Relaxed structures from a DFT study of the 180° domain wall on (11-20) in wurtzite Al0.083Ga0.917N

They can include metastable forms and reference structures, such as a clean host or a free molecule. Learned potentials proposed many of the starting structures, and made any amorphous part.

The alloy with the wall at one place (Al10Ga110N120), relaxed in r2SCAN+rVV10:
240
Lattice="10.3199 0 0 0 10.982 0 -0.0042 2.7467 23.8845" pbc="T T T"
N 2.909 3.002 0.804
Ga 4.892 3.029 0.846
N 8.081 3.019 0.848
N 0.348 4.844 0.846
Ga 2.323 4.815 0.847
N 5.506 4.832 0.84
N 2.937 8.524 0.842
Al 10.047 8.54 0.848
N 0.344 10.294 0.84
Ga 2.326 10.327 0.848
Ga 10.059 3.043 0.856
Ga 7.483 4.826 0.852
Ga 4.908 8.55 0.854
N 8.138 8.533 0.87
Ga 7.486 10.324 0.853
N 5.506 10.362 0.875
N 2.991 0.277 2.406
Al 4.883 0.276 2.399
N 8.106 0.281 2.419
N 0.367 2.094 2.41
Ga 2.308 2.094 2.393
N 5.498 2.057 2.403
Ga 7.445 2.1 2.41
N 2.936 5.771 2.404
Ga 4.878 5.77 2.398
N 8.1 5.771 2.412
Ga 10.039 5.782 2.399
N 0.34 7.62 2.369
Ga 2.287 7.597 2.394
N 5.528 7.592 2.403
Ga 7.467 7.598 2.414
Ga 10.044 11.253 2.394
N 5.5 10.365 3.948
N 2.932 3.021 3.984
Ga 4.878 3.016 3.986
N 8.091 3.023 3.996
Ga 10.039 3.022 3.991
N 5.514 4.849 3.986
N 0.35 4.859 3.991
Ga 2.298 4.853 3.994
Ga 7.46 4.86 4.005
N 2.94 8.507 3.985
Ga 4.889 8.517 3.99
N 8.079 8.494 4.033
Ga 10.033 8.515 3.984
N 0.36 10.344 3.99
Ga 2.31 10.343 3.986
Ga 7.453 10.336 4.002
N 0.352 2.104 5.578
Ga 2.3 2.104 5.574
N 5.515 2.107 5.575
Ga 7.461 2.1 5.583
N 2.941 5.771 5.575
Ga 4.889 5.777 5.572
N 8.077 5.82 5.586
Ga 10.03 5.774 5.577
N 0.356 7.602 5.571
Ga 2.301 7.601 5.574
N 5.568 7.603 5.568
Al 7.465 7.609 5.583
N 8.078 11.235 5.612
N 2.943 11.256 5.576
Ga 4.891 11.253 5.57
Ga 10.031 11.255 5.574
N 8.061 8.534 7.126
N 2.931 3.022 7.162
Ga 4.879 3.024 7.16
N 8.096 3.03 7.159
Ga 10.041 3.024 7.166
N 0.351 4.858 7.163
Ga 2.301 4.856 7.162
N 5.515 4.855 7.159
Ga 7.461 4.863 7.166
N 2.949 8.514 7.157
Ga 4.899 8.517 7.152
Ga 10.021 8.516 7.154
N 0.355 10.342 7.161
Ga 2.3 10.341 7.159
N 5.569 10.344 7.153
Al 7.466 10.336 7.157
N 5.514 2.108 8.748
Ga 7.461 2.108 8.745
N 0.348 7.601 8.74
Ga 2.301 7.599 8.742
N 5.516 7.6 8.745
Ga 7.463 7.6 8.737
N 8.077 11.24 8.703
N 2.941 11.257 8.742
Ga 4.889 11.255 8.735
Ga 10.03 11.257 8.745
N 0.349 2.106 8.759
Ga 2.3 2.106 8.752
N 2.941 5.767 8.75
Ga 4.89 5.765 8.754
N 8.079 5.753 8.783
Ga 10.031 5.767 8.753
N 2.938 3.02 10.34
Ga 4.887 3.03 10.336
Ga 10.03 3.027 10.344
N 8.078 3.064 10.325
Ga 2.299 4.85 10.331
N 0.358 4.854 10.334
N 5.567 4.853 10.333
Al 7.464 4.853 10.325
N 2.93 8.511 10.333
Ga 4.878 8.515 10.329
N 8.096 8.515 10.327
Ga 10.04 8.515 10.332
Ga 2.299 10.344 10.328
N 5.513 10.347 10.331
Ga 7.458 10.345 10.318
N 0.352 10.351 10.335
Ga 2.285 2.107 11.931
N 5.526 2.104 11.924
Ga 7.464 2.116 11.916
N 8.085 5.75 11.872
N 2.944 5.764 11.919
Ga 4.887 5.764 11.917
Ga 10.032 5.758 11.928
N 0.356 7.584 11.917
Ga 2.298 7.588 11.923
N 5.519 7.593 11.915
Ga 7.459 7.586 11.913
N 2.935 11.267 11.915
Ga 4.876 11.266 11.92
N 8.099 11.27 11.902
Ga 10.039 11.275 11.925
N 0.338 2.131 11.961
N 2.937 3.021 13.49
Ga 4.908 3.041 13.488
N 8.134 3.035 13.47
Al 10.039 3.044 13.487
N 0.329 4.8 13.485
Ga 2.314 4.818 13.476
N 5.517 4.843 13.479
Ga 7.49 4.83 13.463
N 2.929 8.516 13.483
Ga 4.904 8.535 13.478
N 8.084 8.515 13.479
Ga 10.061 8.536 13.475
N 0.347 10.34 13.482
Ga 2.322 10.32 13.476
N 5.507 10.343 13.484
Ga 7.482 10.323 13.467
N 10.145 2.127 15.134
Ga 3.009 2.083 15.185
N 4.992 2.125 15.206
Ga 8.16 2.096 15.177
Ga 0.41 5.779 15.168
N 2.388 5.765 15.17
Ga 5.58 5.78 15.176
N 7.555 5.771 15.162
Ga 2.994 7.57 15.176
N 4.973 7.585 15.173
Ga 8.157 7.575 15.181
N 10.132 7.587 15.165
Ga 0.418 11.295 15.172
N 2.396 11.265 15.17
Ga 5.583 11.292 15.177
N 7.561 11.267 15.166
Ga 0.442 3.026 16.721
N 2.379 3.026 16.739
Al 5.601 3.026 16.727
N 7.494 3.031 16.738
Ga 3.031 4.845 16.732
N 4.98 4.805 16.734
N 10.113 4.845 16.737
Ga 8.174 4.851 16.733
Ga 0.432 8.513 16.731
N 2.372 8.513 16.737
Ga 5.613 8.513 16.728
Ga 3.023 10.334 16.728
N 4.965 10.335 16.731
Ga 8.183 10.334 16.73
N 10.123 10.344 16.732
N 7.559 8.495 16.773
Ga 3.032 2.109 18.321
N 4.986 2.132 18.279
Ga 8.172 2.112 18.321
N 10.119 2.111 18.309
Ga 0.431 5.776 18.319
N 2.381 5.766 18.32
Ga 5.609 5.764 18.312
N 7.562 5.809 18.321
Ga 3.022 7.595 18.32
N 4.964 7.593 18.312
Al 8.177 7.598 18.321
N 10.073 7.6 18.316
Ga 0.443 11.263 18.321
N 2.392 11.259 18.317
Ga 5.601 11.268 18.313
N 7.545 11.26 18.316
Ga 0.431 3.022 19.902
N 2.38 3.019 19.903
Ga 5.61 3.022 19.893
N 7.563 3.007 19.939
Ga 3.018 4.851 19.909
N 4.968 4.851 19.895
Ga 8.181 4.855 19.902
N 10.129 4.859 19.908
Ga 0.433 8.511 19.893
N 2.381 8.508 19.903
Ga 5.612 8.513 19.891
N 7.564 8.497 19.867
Ga 3.021 10.342 19.904
N 4.972 10.346 19.899
Ga 8.181 10.344 19.901
N 10.127 10.347 19.908
N 2.4 5.748 21.527
Ga 0.454 5.77 21.501
Ga 5.595 5.768 21.489
N 7.533 5.774 21.489
Ga 3.021 7.585 21.491
N 4.963 7.597 21.477
Ga 8.183 7.597 21.484
N 10.124 7.596 21.489
Ga 0.432 11.271 21.5
N 2.374 11.271 21.485
Ga 5.617 11.266 21.486
N 7.564 11.305 21.486
Ga 3.017 13.095 21.499
N 4.956 13.082 21.477
Al 8.178 13.09 21.49
N 10.07 13.089 21.484
Ga 0.414 3.039 23.042
Ga 5.576 3.041 23.041
N 7.556 3.002 23.016
Al 3.014 4.826 23.047
N 4.923 4.832 23.029
Ga 8.153 4.816 23.039
N 2.393 8.521 23.045
Ga 5.579 8.54 23.038
N 7.556 8.533 23.044
Ga 0.418 8.551 23.044
Ga 3.001 10.323 23.038
N 4.979 10.346 23.045
Ga 8.169 10.337 23.049
N 2.397 3.072 23.051
N 10.124 4.842 23.052
N 10.151 10.365 23.09
